Relaxed crystal structures

Sr3Nb3Mo4Se14F3 (P-6), relaxed in r2SCAN:
{"group": "P-6", "cell": {"a": 9.025, "c": 8.825}, "sites": [["Sr", "3k", 0.2923, 0.0419, 0.5], ["F", "3k", 0.1954, 0.2291, 0.5], ["Mo", "3j", 0.1899, 0.2366, 0], ["Nb", "3j", 0.4765, 0.0946, 0], ["Mo", "1c", "1/3", "2/3", 0], ["Se", "2g", 0, 0, 0.1822], ["Se", "6l", 0.2816, 0.852, 0.1848], ["Se", "6l", 0.7157, 0.1413, 0.1896]]}

Sr3Nb3Mo4S14F3 (P-6), relaxed in r2SCAN:
{"group": "P-6", "cell": {"a": 8.653, "c": 8.478}, "sites": [["Sr", "3k", 0.3016, 0.0376, 0.5], ["F", "3k", 0.2095, 0.2408, 0.5], ["Mo", "3j", 0.1895, 0.2362, 0], ["Nb", "3j", 0.4766, 0.0943, 0], ["Mo", "1c", "1/3", "2/3", 0], ["S", "2g", 0, 0, 0.1789], ["S", "6l", 0.2814, 0.8517, 0.1811], ["S", "6l", 0.7164, 0.1415, 0.1856]]}

Sr3V3Mo4S14F3 (P-6), relaxed in r2SCAN:
{"group": "P-6", "cell": {"a": 8.473, "c": 8.456}, "sites": [["Sr", "3k", 0.3066, 0.0391, 0.5], ["F", "3k", 0.2204, 0.2537, 0.5], ["Mo", "3j", 0.189, 0.237, 0], ["V", "3j", 0.4777, 0.0967, 0], ["Mo", "1c", "1/3", "2/3", 0], ["S", "2g", 0, 0, 0.1829], ["S", "6l", 0.2915, 0.8631, 0.1778], ["S", "6l", 0.7136, 0.1477, 0.1765]]}

Sr3V3Mo4S14F3 (Pm), no spin, relaxed in r2SCAN:
{"group": "Pm", "cell": {"a": 8.462, "b": 8.458, "c": 8.476, "beta": 119.92}, "sites": [["Sr", "1a", 0, 0, 0], ["Sr", "1a", 0.2212, 0, 0.5567], ["Sr", "1a", 0.5822, 0, 0.3361], ["V", "1b", 0.1572, 0.5, 0.6764], ["V", "1b", 0.7313, 0.5, 0.3918], ["V", "1b", 0.8727, 0.5, 0.8174], ["Mo", "1b", 0.016, 0.5, 0.2467], ["Mo", "1b", 0.3016, 0.5, 0.1063], ["Mo", "1b", 0.4423, 0.5, 0.5318], ["Mo", "1b", 0.5874, 0.5, 0.9615], ["S", "2c", 0.1063, 0.3234, 0.8614], ["S", "2c", 0.2528, 0.3171, 0.2949], ["S", "2c", 0.3908, 0.322, 0.7235], ["S", "2c", 0.5451, 0.3226, 0.1578], ["S", "2c", 0.6878, 0.3239, 0.5815], ["S", "2c", 0.8255, 0.3218, 0.0033], ["S", "2c", 0.9674, 0.3236, 0.4431], ["F", "1a", 0.3007, 0, 0.0866], ["F", "1a", 0.4765, 0, 0.536], ["F", "1a", 0.9889, 0, 0.2621]]}

Sr3Nb3Mo4S14F3 (P1), relaxed in r2SCAN:
{"group": "P1", "cell": {"a": 8.602, "b": 8.591, "c": 9.074, "alpha": 69.93, "beta": 73.68, "gamma": 60.14}, "sites": [["Sr", "1a", 0, 0, 0], ["Sr", "1a", 0.2182, 0.5051, 1.0053], ["Sr", "1a", 0.5275, 0.8777, 1.0002], ["Nb", "1a", 0.2885, 0.4536, 0.505], ["Nb", "1a", 0.5762, 0.0226, 0.5033], ["Nb", "1a", 0.7204, 0.312, 0.501], ["Mo", "1a", 0.0044, 0.8802, 0.503], ["Mo", "1a", 0.1473, 0.1656, 0.5019], ["Mo", "1a", 0.4329, 0.7403, 0.502], ["Mo", "1a", 0.8617, 0.5948, 0.5044], ["S", "1a", 0.0187, 0.5942, 0.6895], ["S", "1a", 0.0749, 0.6966, 0.3223], ["S", "1a", 0.167, 0.8763, 0.68], ["S", "1a", 0.2214, 0.9795, 0.3217], ["S", "1a", 0.3039, 0.159, 0.6906], ["S", "1a", 0.3644, 0.2666, 0.3193], ["S", "1a", 0.4531, 0.4533, 0.6872], ["S", "1a", 0.5086, 0.5581, 0.3158], ["S", "1a", 0.597, 0.728, 0.6873], ["S", "1a", 0.6532, 0.8341, 0.3197], ["S", "1a", 0.742, 0.0181, 0.6877], ["S", "1a", 0.799, 0.1229, 0.3147], ["S", "1a", 0.8846, 0.305, 0.6868], ["S", "1a", 0.9434, 0.4111, 0.3178], ["F", "1a", 0.3012, 0.7807, 1.001], ["F", "1a", 0.3656, 0.1883, 1.0008], ["F", "1a", 0.9266, 0.774, 1.0023]]}

SrMnSbO6 (P312), relaxed in r2SCAN:
{"group": "P312", "cell": {"a": 5.116, "c": 5.398}, "sites": [["Sr", "1a", 0, 0, 0], ["Mn", "1d", "1/3", "2/3", 0.5], ["Sb", "1f", "2/3", "1/3", 0.5], ["O", "6l", 0.3749, 0.983, 0.2993]]}

Sr3Ru2Sb4O18 (P-31m), relaxed in r2SCAN:
{"group": "P-31m", "cell": {"a": 5.272, "c": 16.028}, "sites": [["Sr", "1a", 0, 0, 0], ["Sr", "2e", 0, 0, 0.3381], ["Sb", "4h", "1/3", "2/3", 0.169], ["Ru", "2d", "1/3", "2/3", 0.5], ["O", "6k", 0.3763, 0, 0.0997], ["O", "6k", 0.6242, 0, 0.2383], ["O", "6k", 0.3807, 0, 0.435]]}
